Relaxed structures from a DFT study of these cases:
- a 2-atom Pt cluster on bare α-Al2O3(0001)
- a single Pt adatom on bare α-Al2O3(0001)
- a 3-atom Pt cluster on bare α-Al2O3(0001)
- a 4-atom Pt cluster on bare α-Al2O3(0001)
- a 5-atom Pt cluster on bare α-Al2O3(0001)
- a 6-atom Pt cluster on bare α-Al2O3(0001)

They can include metastable forms and reference structures, such as a clean host or a free molecule. Learned potentials proposed many of the starting structures, and made any amorphous part.

A slab (Al56O84Pt4, net moment 2 μB), relaxed in r2SCAN+rVV10 with the first 35 atoms held:
144
Lattice="12.5758 0 0 -6.2879 10.891 0 0 0 25.3" pbc="T T F"
Al 0.001 0 2
Al 8.085 1.556 2
Al 3.594 3.112 2
Al -0.897 4.668 2
Al 7.187 6.224 2
Al 2.696 7.78 2
Al -1.796 9.336 2
O 11.002 0.59 2.137
O 1.299 1.069 2.137
O 3.871 1.453 2.137
O 6.511 2.146 2.137
O 9.383 2.625 2.137
O -0.621 3.009 2.137
O 2.019 3.702 2.137
O 4.892 4.181 2.137
O 7.464 4.565 2.137
O -2.472 5.258 2.137
O 0.401 5.737 2.137
O 2.972 6.121 2.137
O 5.612 6.814 2.137
O -4.091 7.293 2.137
O -1.519 7.677 2.137
O 1.121 8.369 2.137
O 3.994 8.848 2.137
O 6.565 9.233 2.137
O -3.37 9.925 2.137
O -0.498 10.404 2.137
O 2.074 10.789 2.137
Al 5.39 1.038 3.002
Al 0.899 2.593 3.002
Al 8.984 4.149 3.002
Al 4.492 5.705 3.002
Al 0.001 7.261 3.002
Al -4.49 8.817 3.002
Al 3.594 10.373 3.002
Al 2.695 0.517 3.287
Al 10.781 2.076 3.286
Al 6.291 3.622 3.276
Al 1.791 5.188 3.286
Al -2.687 6.742 3.282
Al 5.391 8.305 3.283
Al 0.897 9.855 3.285
O 4.269 0.064 4.285
O 6.788 0.56 4.268
O 9.597 0.933 4.275
O -0.216 1.617 4.287
O 2.292 2.108 4.281
O 5.091 2.502 4.286
O 7.872 3.18 4.267
O 10.391 3.672 4.282
O 0.613 4.044 4.283
O 3.381 4.726 4.284
O 5.891 5.242 4.28
O 8.711 5.604 4.266
O -1.099 6.286 4.276
O 1.425 6.781 4.3
O 4.2 7.157 4.293
O 6.952 7.83 4.299
O -3.098 8.337 4.283
O -0.283 8.703 4.277
O 2.48 9.403 4.278
O 4.994 9.896 4.284
O -4.789 10.262 4.285
Al 12.569 0.003 5.188
Al 8.087 1.557 5.151
Al 3.565 3.091 5.186
Al -0.89 4.674 5.185
Al 7.226 6.212 5.155
Al 2.694 7.814 5.195
Al -1.794 9.325 5.177
Al 4.483 5.706 5.496
Al 5.38 1.017 5.61
Al 0.884 2.59 5.599
Al 9.017 4.144 5.607
Al 0.005 7.256 5.596
Al -4.5 8.825 5.595
Al 3.592 10.387 5.597
O 6.693 2.046 6.41
O 7.464 4.8 6.406
O -0.685 10.279 6.441
O 8.36 0.11 6.465
O 11.17 0.487 6.49
O 1.115 0.973 6.492
O 3.891 1.697 6.496
O 9.186 2.518 6.462
O -0.621 3.218 6.49
O 2.189 3.576 6.479
O 4.717 4.123 6.494
O -2.276 5.161 6.455
O 0.227 5.639 6.489
O 8.271 7.191 6.472
O -1.512 7.873 6.48
O 1.309 8.247 6.487
O 3.799 8.765 6.478
O 6.561 9.433 6.496
O -3.205 9.814 6.478
O 3.057 6.281 6.554
O 5.692 6.631 6.599
Al 6.332 3.617 7.259
Al 2.716 0.52 7.503
Al 10.748 2.103 7.503
Al 1.777 5.16 7.517
Al -2.689 6.724 7.486
Al 5.37 8.334 7.537
Al 0.869 9.892 7.485
Al 8.062 1.547 7.731
Al -0.005 0.021 7.769
Al 3.6 3.083 7.806
Al -0.93 4.661 7.774
Al 7.233 6.214 7.771
Al 2.675 7.823 7.806
Al -1.796 9.357 7.755
Al 4.449 5.763 8.152
O 7.723 3.176 8.492
O 6.908 0.494 8.561
O 9.568 1.165 8.638
O -0.416 1.537 8.64
O -2.064 3.577 8.628
O 0.603 4.246 8.642
O 3.225 4.635 8.586
O 6.025 5.069 8.573
O 8.724 5.763 8.594
O -1.301 6.191 8.642
O 1.563 6.677 8.625
O 4.204 7.392 8.624
O 6.796 7.737 8.63
O -2.919 8.228 8.615
O -0.282 8.927 8.624
O 2.275 9.348 8.64
O -4.773 10.479 8.636
O -2.168 10.89 8.584
O 2.47 2.002 8.66
O 5.174 2.651 8.675
O 5.155 9.818 8.652
Al 0.891 2.592 8.804
Al -0.009 7.268 8.781
Al -4.491 8.82 8.779
Al 3.578 10.405 8.826
Al 9.019 4.179 9.247
Al 5.398 0.94 9.294
Pt 6.36 3.68 10.122
Pt 8.286 4.282 11.582
Pt 5.244 0.561 11.651
Pt 7.11 2.057 11.767

A slab (Al56O84Pt4, net moment 2 μB), relaxed in r2SCAN+rVV10 with the first 35 atoms held:
144
Lattice="12.5758 0 0 -6.2879 10.891 0 0 0 25.3" pbc="T T F"
Al 0.001 0 2
Al 8.085 1.556 2
Al 3.594 3.112 2
Al -0.897 4.668 2
Al 7.187 6.224 2
Al 2.696 7.78 2
Al -1.796 9.336 2
O 11.002 0.59 2.137
O 1.299 1.069 2.137
O 3.871 1.453 2.137
O 6.511 2.146 2.137
O 9.383 2.625 2.137
O -0.621 3.009 2.137
O 2.019 3.702 2.137
O 4.892 4.181 2.137
O 7.464 4.565 2.137
O -2.472 5.258 2.137
O 0.401 5.737 2.137
O 2.972 6.121 2.137
O 5.612 6.814 2.137
O -4.091 7.293 2.137
O -1.519 7.677 2.137
O 1.121 8.369 2.137
O 3.994 8.848 2.137
O 6.565 9.233 2.137
O -3.37 9.925 2.137
O -0.498 10.404 2.137
O 2.074 10.789 2.137
Al 5.39 1.038 3.002
Al 0.899 2.593 3.002
Al 8.984 4.149 3.002
Al 4.492 5.705 3.002
Al 0.001 7.261 3.002
Al -4.49 8.817 3.002
Al 3.594 10.373 3.002
Al 2.696 0.516 3.283
Al 10.778 2.073 3.282
Al 6.291 3.632 3.283
Al 1.799 5.189 3.276
Al -2.694 6.745 3.282
Al 5.391 8.296 3.282
Al 0.897 9.854 3.282
O 4.278 0.065 4.284
O 6.794 0.562 4.286
O 9.595 0.934 4.286
O -0.215 1.615 4.289
O 2.301 2.115 4.282
O 5.11 2.486 4.28
O 7.874 3.172 4.286
O 10.389 3.667 4.288
O 0.608 4.035 4.279
O 3.379 4.724 4.278
O 5.895 5.225 4.284
O 8.698 5.599 4.284
O -1.121 6.289 4.272
O 1.395 6.785 4.268
O 4.207 7.16 4.272
O 6.977 7.846 4.277
O -3.095 8.347 4.276
O -0.289 8.718 4.28
O 2.483 9.403 4.275
O 4.994 9.896 4.283
O -4.781 10.275 4.285
Al 8.087 1.555 5.185
Al 3.609 3.107 5.164
Al -0.904 4.676 5.164
Al 7.19 6.231 5.179
Al 2.69 7.783 5.151
Al -1.802 9.335 5.18
Al 6.284 10.881 5.184
Al 5.397 1.031 5.588
Al 0.894 2.579 5.561
Al 8.981 4.151 5.588
Al 4.513 5.711 5.604
Al -0.014 7.282 5.602
Al -4.488 8.816 5.585
Al 3.592 10.369 5.585
O 0.199 5.617 6.414
O 2.967 6.34 6.412
O 8.377 0.096 6.493
O 11.175 0.473 6.484
O 1.115 0.991 6.499
O 3.886 1.664 6.48
O 6.681 2.033 6.494
O 9.204 2.533 6.488
O -0.573 3.209 6.526
O 2.191 3.588 6.464
O 4.689 4.08 6.482
O 7.475 4.77 6.482
O -2.292 5.14 6.48
O 5.811 6.711 6.452
O 8.307 7.205 6.486
O -1.53 7.897 6.455
O 1.311 8.256 6.457
O 3.813 8.751 6.477
O 6.579 9.44 6.485
O -3.202 9.818 6.483
O -0.68 10.308 6.483
Al 1.785 5.211 7.253
Al 2.707 0.515 7.479
Al 10.775 2.072 7.493
Al 6.282 3.654 7.498
Al -2.676 6.755 7.486
Al 5.381 8.263 7.483
Al 0.89 9.817 7.495
Al 2.708 7.761 7.727
Al 8.078 1.55 7.767
Al 3.612 3.128 7.751
Al -0.894 4.712 7.763
Al 7.178 6.222 7.759
Al -1.779 9.32 7.764
Al 6.278 10.87 7.768
O 1.447 6.652 8.479
O 6.966 0.436 8.634
O 9.601 1.131 8.631
O -0.415 1.505 8.637
O 2.486 2.033 8.614
Al 0.888 2.568 8.639
O 5.106 2.707 8.647
O 7.69 3.082 8.631
O -1.996 3.574 8.632
O 0.683 4.269 8.62
O 3.215 4.736 8.575
O 6.051 5.128 8.61
O 8.712 5.811 8.62
O -1.267 6.228 8.604
O 4.211 7.298 8.581
O 6.784 7.744 8.635
O -2.913 8.232 8.637
O -0.273 8.889 8.616
O 2.295 9.261 8.637
O 5.157 9.761 8.626
O -4.768 10.481 8.627
O -2.192 10.86 8.62
Al -4.492 8.818 8.745
Al 3.581 10.355 8.744
Al 5.394 1.04 8.752
Al 8.993 4.152 8.753
Al -0.053 7.297 9.226
Al 4.578 5.738 9.252
Pt 2.044 5.466 10.147
Pt 4.126 5.225 11.614
Pt 0.452 6.795 11.558
Pt 2.882 7.396 11.592

A slab (Al56O84Pt4), relaxed in PBEsol with the first 35 atoms held:
144
Lattice="12.5758 0 0 -6.2879 10.891 0 0 0 25.3" pbc="T T F"
Al 0.001 0 2
Al 8.085 1.556 2
Al 3.594 3.112 2
Al -0.897 4.668 2
Al 7.187 6.224 2
Al 2.696 7.78 2
Al -1.796 9.336 2
O 11.002 0.59 2.137
O 1.299 1.069 2.137
O 3.871 1.453 2.137
O 6.511 2.146 2.137
O 9.383 2.625 2.137
O -0.621 3.009 2.137
O 2.019 3.702 2.137
O 4.892 4.181 2.137
O 7.464 4.565 2.137
O -2.472 5.258 2.137
O 0.401 5.737 2.137
O 2.972 6.121 2.137
O 5.612 6.814 2.137
O -4.091 7.293 2.137
O -1.519 7.677 2.137
O 1.121 8.369 2.137
O 3.994 8.848 2.137
O 6.565 9.233 2.137
O -3.37 9.925 2.137
O -0.498 10.404 2.137
O 2.074 10.789 2.137
Al 5.39 1.038 3.002
Al 0.899 2.593 3.002
Al 8.984 4.149 3.002
Al 4.492 5.705 3.002
Al 0.001 7.261 3.002
Al -4.49 8.817 3.002
Al 3.594 10.373 3.002
Al 2.697 0.518 3.297
Al 10.779 2.075 3.3
Al 6.289 3.626 3.292
Al 1.797 5.185 3.298
Al -2.692 6.745 3.294
Al 5.388 8.301 3.287
Al 0.898 9.855 3.296
O 4.28 0.07 4.287
O 6.79 0.56 4.289
O 9.598 0.936 4.297
O -0.218 1.629 4.299
O 2.299 2.12 4.301
O 5.106 2.488 4.292
O 7.871 3.17 4.301
O 10.387 3.67 4.308
O 0.612 4.049 4.305
O 3.374 4.727 4.302
O 5.892 5.213 4.27
O 8.705 5.584 4.272
O -1.118 6.285 4.301
O 1.395 6.779 4.292
O 4.2 7.154 4.279
O 6.972 7.849 4.271
O -3.084 8.342 4.286
O -0.287 8.713 4.295
O 2.474 9.401 4.289
O 4.985 9.903 4.281
O -4.771 10.279 4.28
Al 7.194 6.217 5.109
Al 0.002 0.009 5.169
Al 8.082 1.548 5.195
Al 3.601 3.101 5.205
Al -0.899 4.672 5.205
Al 2.691 7.778 5.169
Al -1.796 9.348 5.195
Al 5.386 1.037 5.598
Al 0.904 2.605 5.61
Al 8.986 4.133 5.617
Al 4.469 5.683 5.61
Al -0.004 7.264 5.599
Al -4.471 8.822 5.619
Al 3.588 10.387 5.611
O 5.787 6.691 6.402
O 8.331 7.141 6.411
O 6.551 9.483 6.411
O 8.363 0.107 6.494
O 11.178 0.462 6.531
O 1.122 0.992 6.512
O 3.892 1.662 6.519
O 6.681 2.028 6.508
O 9.206 2.511 6.518
O -0.615 3.216 6.528
O 2.196 3.606 6.523
O 4.721 4.077 6.495
O 7.465 4.763 6.498
O -2.329 5.147 6.541
O 0.205 5.656 6.524
O 2.978 6.35 6.5
O -1.507 7.886 6.505
O 1.29 8.264 6.496
O 3.811 8.746 6.468
O -3.179 9.828 6.474
O -0.683 10.321 6.507
Al 5.418 8.295 7.284
Al 2.695 0.504 7.53
Al 10.776 2.051 7.534
Al 6.29 3.617 7.486
Al 1.821 5.201 7.538
Al -2.708 6.792 7.488
Al 0.888 9.86 7.501
Al 7.162 6.256 7.629
Al 8.104 1.537 7.793
Al 3.607 3.152 7.81
Al -0.916 4.669 7.806
Al 2.681 7.784 7.756
Al -1.84 9.336 7.804
Al -6.246 10.88 7.772
O 6.849 7.856 8.34
O 4.237 7.366 8.636
O -2.983 8.231 8.63
O 2.297 9.3 8.64
O -4.76 10.433 8.641
O 6.975 0.442 8.668
Al 5.39 1.048 8.72
O 9.611 1.106 8.704
O -0.403 1.5 8.675
O 2.492 2.015 8.67
Al 0.9 2.592 8.74
O 5.131 2.728 8.675
O 7.679 3.076 8.653
O -2.036 3.556 8.696
O 0.621 4.267 8.675
O 3.241 4.691 8.67
O 6.063 5.163 8.661
O 8.604 5.831 8.748
O -1.351 6.193 8.675
O 1.578 6.686 8.67
Al -0.023 7.257 8.734
O -0.292 8.928 8.652
O 5.172 9.741 8.675
O -2.205 10.863 8.678
Al 8.964 4.144 8.925
Al 3.576 10.344 9.03
Al -4.527 8.8 9.23
Al 4.479 5.705 9.326
Pt 5.183 8.316 10.267
Pt 7.125 6.056 10.357
Pt 7.395 8.285 11.537
Pt 5.034 6.272 11.639

A slab (Al56O84Pt4), relaxed in rev-vdW-DF2 with the first 35 atoms held:
144
Lattice="12.5758 0 0 -6.2879 10.891 0 0 0 25.3" pbc="T T F"
Al 0.001 0 2
Al 8.085 1.556 2
Al 3.594 3.112 2
Al -0.897 4.668 2
Al 7.187 6.224 2
Al 2.696 7.78 2
Al -1.796 9.336 2
O 11.002 0.59 2.137
O 1.299 1.069 2.137
O 3.871 1.453 2.137
O 6.511 2.146 2.137
O 9.383 2.625 2.137
O -0.621 3.009 2.137
O 2.019 3.702 2.137
O 4.892 4.181 2.137
O 7.464 4.565 2.137
O -2.472 5.258 2.137
O 0.401 5.737 2.137
O 2.972 6.121 2.137
O 5.612 6.814 2.137
O -4.091 7.293 2.137
O -1.519 7.677 2.137
O 1.121 8.369 2.137
O 3.994 8.848 2.137
O 6.565 9.233 2.137
O -3.37 9.925 2.137
O -0.498 10.404 2.137
O 2.074 10.789 2.137
Al 5.39 1.038 3.002
Al 0.899 2.593 3.002
Al 8.984 4.149 3.002
Al 4.492 5.705 3.002
Al 0.001 7.261 3.002
Al -4.49 8.817 3.002
Al 3.594 10.373 3.002
Al 2.697 0.518 3.305
Al 10.779 2.075 3.307
Al 6.288 3.626 3.3
Al 1.797 5.185 3.306
Al -2.691 6.745 3.301
Al 5.388 8.301 3.295
Al 0.898 9.855 3.304
O 4.279 0.069 4.297
O 6.791 0.559 4.299
O 9.597 0.938 4.307
O -0.22 1.627 4.308
O 2.299 2.118 4.308
O 5.105 2.489 4.301
O 7.87 3.171 4.309
O 10.387 3.67 4.317
O 0.612 4.049 4.312
O 3.374 4.727 4.31
O 5.893 5.213 4.28
O 8.704 5.587 4.283
O -1.118 6.284 4.31
O 1.397 6.779 4.302
O 4.199 7.156 4.289
O 6.971 7.847 4.28
O -3.083 8.341 4.295
O -0.286 8.713 4.303
O 2.474 9.401 4.298
O 4.988 9.902 4.292
O -4.772 10.278 4.289
Al 7.193 6.218 5.125
Al 0.004 0.008 5.184
Al 8.081 1.55 5.206
Al 3.598 3.101 5.214
Al -0.897 4.67 5.215
Al 2.691 7.779 5.183
Al -1.794 9.345 5.206
Al 5.386 1.037 5.621
Al 0.902 2.604 5.631
Al 8.986 4.136 5.634
Al 4.469 5.683 5.626
Al -0.003 7.263 5.62
Al -4.471 8.823 5.632
Al 3.589 10.387 5.628
O 5.785 6.692 6.426
O 8.329 7.147 6.436
O 6.552 9.478 6.435
O 8.361 0.107 6.514
O 1.121 0.986 6.526
O 3.884 1.663 6.533
O 6.684 2.032 6.523
O 9.207 2.513 6.535
O -0.621 3.217 6.542
O 2.197 3.607 6.536
O 4.722 4.077 6.515
O 7.463 4.764 6.516
O 0.208 5.649 6.539
O 2.977 6.347 6.522
O -1.51 7.886 6.519
O 1.294 8.266 6.513
O 3.815 8.746 6.49
O -3.18 9.829 6.494
O -0.681 10.315 6.523
O 11.176 0.465 6.551
O -2.326 5.153 6.557
Al 5.419 8.293 7.314
Al 2.693 0.506 7.544
Al 10.777 2.056 7.55
Al 6.289 3.618 7.505
Al -2.704 6.791 7.505
Al 0.888 9.859 7.518
Al 1.817 5.197 7.552
Al 7.163 6.253 7.658
Al 8.099 1.542 7.813
Al 3.603 3.146 7.827
Al -0.915 4.67 7.825
Al 2.682 7.784 7.781
Al -1.836 9.337 7.822
Al -6.249 10.883 7.797
O 6.846 7.847 8.389
O 6.97 0.446 8.698
O 9.608 1.11 8.729
O -0.4 1.504 8.706
O 2.485 2.016 8.7
O 5.127 2.722 8.704
O 7.681 3.08 8.681
O -2.038 3.561 8.723
O 0.617 4.262 8.705
O 3.234 4.683 8.693
O 6.056 5.165 8.686
O -1.342 6.195 8.705
O 1.574 6.687 8.7
O 4.234 7.36 8.669
O -2.979 8.232 8.655
O -0.292 8.924 8.684
O 2.301 9.303 8.668
O 5.166 9.747 8.706
O -4.761 10.434 8.665
O -2.2 10.864 8.705
Al 5.39 1.048 8.841
O 8.608 5.824 8.771
Al -0.021 7.26 8.849
Al 0.899 2.592 8.855
Al 8.965 4.141 8.999
Al 3.572 10.352 9.08
Al -4.52 8.803 9.259
Al 4.471 5.696 9.351
Pt 5.169 8.324 10.335
Pt 7.135 6.038 10.43
Pt 7.426 8.308 11.582
Pt 5.002 6.239 11.683

A slab (Al56O84Pt4, net moment 2 μB), relaxed in PBEsol with the first 35 atoms held:
144
Lattice="12.5758 0 0 -6.2879 10.891 0 0 0 25.3" pbc="T T F"
Al 0.001 0 2
Al 8.085 1.556 2
Al 3.594 3.112 2
Al -0.897 4.668 2
Al 7.187 6.224 2
Al 2.696 7.78 2
Al -1.796 9.336 2
O 11.002 0.59 2.137
O 1.299 1.069 2.137
O 3.871 1.453 2.137
O 6.511 2.146 2.137
O 9.383 2.625 2.137
O -0.621 3.009 2.137
O 2.019 3.702 2.137
O 4.892 4.181 2.137
O 7.464 4.565 2.137
O -2.472 5.258 2.137
O 0.401 5.737 2.137
O 2.972 6.121 2.137
O 5.612 6.814 2.137
O -4.091 7.293 2.137
O -1.519 7.677 2.137
O 1.121 8.369 2.137
O 3.994 8.848 2.137
O 6.565 9.233 2.137
O -3.37 9.925 2.137
O -0.498 10.404 2.137
O 2.074 10.789 2.137
Al 5.39 1.038 3.002
Al 0.899 2.593 3.002
Al 8.984 4.149 3.002
Al 4.492 5.705 3.002
Al 0.001 7.261 3.002
Al -4.49 8.817 3.002
Al 3.594 10.373 3.002
Al 2.694 0.517 3.299
Al 10.781 2.077 3.298
Al 6.29 3.622 3.288
Al 1.791 5.188 3.298
Al -2.687 6.742 3.294
Al 5.391 8.305 3.295
Al 0.897 9.855 3.296
O 4.268 0.066 4.295
O 6.787 0.558 4.277
O 9.6 0.932 4.284
O -0.218 1.619 4.297
O 2.291 2.107 4.29
O 5.092 2.502 4.296
O 7.871 3.183 4.276
O 10.391 3.67 4.292
O 0.614 4.045 4.294
O 3.378 4.726 4.293
O 5.89 5.24 4.288
O 8.714 5.605 4.276
O -1.1 6.288 4.285
O 1.424 6.779 4.309
O 4.202 7.158 4.302
O 6.952 7.832 4.31
O -3.098 8.335 4.294
O -0.281 8.704 4.285
O 2.479 9.404 4.288
O 4.995 9.893 4.294
O -4.787 10.263 4.296
Al 12.569 0.003 5.202
Al 8.088 1.557 5.162
Al 3.564 3.091 5.199
Al -0.891 4.676 5.2
Al 7.225 6.213 5.168
Al 2.694 7.812 5.21
Al -1.792 9.325 5.192
Al 4.483 5.706 5.508
Al 5.379 1.016 5.624
Al 0.883 2.591 5.613
Al 9.017 4.145 5.621
Al 0.005 7.257 5.609
Al -4.497 8.826 5.609
Al 3.592 10.385 5.61
O 6.695 2.044 6.424
O 7.464 4.803 6.422
O 8.36 0.106 6.485
O 11.169 0.486 6.511
O 1.116 0.976 6.513
O 3.892 1.7 6.516
O 9.186 2.515 6.478
O -0.623 3.217 6.513
O 2.186 3.577 6.499
O 4.715 4.125 6.512
O -2.276 5.162 6.474
O 0.227 5.641 6.509
O 8.275 7.193 6.494
O -1.51 7.873 6.502
O 1.308 8.247 6.508
O 3.802 8.764 6.498
O 6.564 9.431 6.518
O -3.206 9.817 6.502
O -0.684 10.277 6.457
O 3.055 6.281 6.569
O 5.692 6.628 6.619
Al 6.332 3.615 7.278
Al 2.721 0.524 7.533
Al 10.744 2.104 7.532
Al 1.776 5.161 7.543
Al -2.688 6.725 7.514
Al 0.869 9.892 7.512
Al 5.371 8.331 7.564
Al -0.004 0.022 7.795
Al 8.061 1.545 7.753
Al 3.602 3.085 7.832
Al -0.935 4.661 7.802
Al 7.235 6.209 7.798
Al 2.678 7.822 7.832
Al -1.792 9.363 7.784
Al 4.448 5.761 8.165
O 7.727 3.182 8.505
O 4.124 0.006 8.62
O 6.911 0.493 8.595
O 3.22 4.635 8.619
O 6.027 5.06 8.604
O 8.726 5.767 8.634
O -2.91 8.226 8.648
O 9.567 1.174 8.673
O -0.427 1.534 8.675
O 2.478 1.999 8.696
O 5.184 2.656 8.707
O 10.509 3.575 8.667
O 0.601 4.256 8.678
O -1.31 6.189 8.678
O 1.572 6.67 8.659
O 4.207 7.391 8.659
O 6.789 7.729 8.662
O -0.278 8.938 8.661
O 2.268 9.344 8.673
O 5.165 9.81 8.688
O -4.77 10.491 8.671
Al 0.89 2.592 8.791
Al -0.008 7.268 8.765
Al -4.491 8.821 8.76
Al 3.58 10.404 8.819
Al 9.014 4.18 9.298
Al 5.407 0.939 9.358
Pt 6.365 3.672 10.133
Pt 8.261 4.271 11.636
Pt 5.224 0.561 11.713
Pt 7.066 2.082 11.82

A slab (Al56O84Pt4, net moment 2 μB), relaxed in rev-vdW-DF2 with the first 35 atoms held:
144
Lattice="12.5758 0 0 -6.2879 10.891 0 0 0 25.3" pbc="T T F"
Al 0.001 0 2
Al 8.085 1.556 2
Al 3.594 3.112 2
Al -0.897 4.668 2
Al 7.187 6.224 2
Al 2.696 7.78 2
Al -1.796 9.336 2
O 11.002 0.59 2.137
O 1.299 1.069 2.137
O 3.871 1.453 2.137
O 6.511 2.146 2.137
O 9.383 2.625 2.137
O -0.621 3.009 2.137
O 2.019 3.702 2.137
O 4.892 4.181 2.137
O 7.464 4.565 2.137
O -2.472 5.258 2.137
O 0.401 5.737 2.137
O 2.972 6.121 2.137
O 5.612 6.814 2.137
O -4.091 7.293 2.137
O -1.519 7.677 2.137
O 1.121 8.369 2.137
O 3.994 8.848 2.137
O 6.565 9.233 2.137
O -3.37 9.925 2.137
O -0.498 10.404 2.137
O 2.074 10.789 2.137
Al 5.39 1.038 3.002
Al 0.899 2.593 3.002
Al 8.984 4.149 3.002
Al 4.492 5.705 3.002
Al 0.001 7.261 3.002
Al -4.49 8.817 3.002
Al 3.594 10.373 3.002
Al 2.694 0.517 3.306
Al 10.781 2.076 3.305
Al 6.29 3.623 3.296
Al 1.791 5.188 3.306
Al -2.687 6.742 3.301
Al 5.39 8.305 3.303
Al 0.897 9.855 3.304
O 4.267 0.065 4.304
O 6.788 0.558 4.286
O 9.599 0.935 4.294
O -0.218 1.618 4.306
O 2.293 2.106 4.3
O 5.092 2.503 4.305
O 7.87 3.181 4.286
O 10.391 3.67 4.301
O 0.615 4.045 4.302
O 3.378 4.727 4.304
O 5.891 5.239 4.3
O 8.714 5.605 4.284
O -1.101 6.287 4.295
O 1.425 6.779 4.32
O 4.203 7.159 4.313
O 6.95 7.831 4.32
O -3.097 8.334 4.301
O -0.282 8.705 4.295
O 2.478 9.404 4.296
O 4.995 9.894 4.303
O -4.787 10.263 4.304
Al 12.569 0.003 5.212
Al 8.086 1.556 5.176
Al 3.565 3.093 5.211
Al -0.89 4.674 5.21
Al 7.226 6.212 5.179
Al 2.694 7.814 5.22
Al -1.795 9.325 5.202
Al 4.483 5.707 5.531
Al 5.379 1.016 5.637
Al 0.884 2.589 5.633
Al 9.018 4.145 5.635
Al 0.004 7.257 5.63
Al -4.5 8.825 5.629
Al 3.593 10.387 5.629
O 6.692 2.045 6.446
O 7.464 4.799 6.442
O 8.358 0.108 6.502
O 11.17 0.492 6.529
O 1.119 0.971 6.53
O 3.891 1.695 6.536
O 9.188 2.517 6.501
O -0.624 3.216 6.527
O 2.19 3.579 6.516
O 4.718 4.12 6.532
O -2.277 5.163 6.494
O 0.229 5.637 6.525
O 8.276 7.19 6.509
O -1.516 7.873 6.517
O 1.309 8.253 6.524
O 3.802 8.763 6.515
O 6.557 9.432 6.534
O -3.205 9.818 6.514
O -0.683 10.278 6.477
O 3.05 6.282 6.591
O 5.694 6.636 6.64
Al 6.333 3.615 7.303
Al 2.716 0.519 7.548
Al 10.748 2.103 7.549
Al -2.689 6.726 7.529
Al 0.869 9.892 7.528
Al 1.775 5.16 7.558
Al 5.371 8.336 7.579
Al -0.004 0.022 7.815
Al 8.062 1.544 7.778
Al -0.93 4.661 7.821
Al 7.236 6.215 7.817
Al -1.796 9.357 7.801
Al 3.601 3.082 7.854
Al 2.674 7.825 7.851
Al 4.448 5.764 8.23
O 7.728 3.181 8.543
O 6.909 0.493 8.621
O 6.03 5.065 8.633
O -2.17 10.89 8.642
O 9.567 1.17 8.704
O -0.418 1.535 8.704
O 2.475 1.999 8.726
O 5.18 2.65 8.739
O -2.061 3.576 8.69
O 0.603 4.251 8.706
O 3.218 4.632 8.65
O 8.726 5.767 8.656
O -1.304 6.19 8.704
O 1.567 6.675 8.688
O 4.203 7.4 8.689
O 6.791 7.733 8.694
O -2.915 8.227 8.678
O -0.282 8.932 8.688
O 2.271 9.347 8.704
O 5.16 9.816 8.715
O -4.773 10.482 8.7
Al 0.892 2.592 8.895
Al -0.008 7.269 8.873
Al -4.491 8.819 8.871
Al 3.578 10.405 8.915
Al 9.023 4.183 9.324
Al 5.399 0.932 9.377
Pt 6.362 3.68 10.196
Pt 5.231 0.537 11.746
Pt 8.293 4.293 11.681
Pt 7.088 2.073 11.886
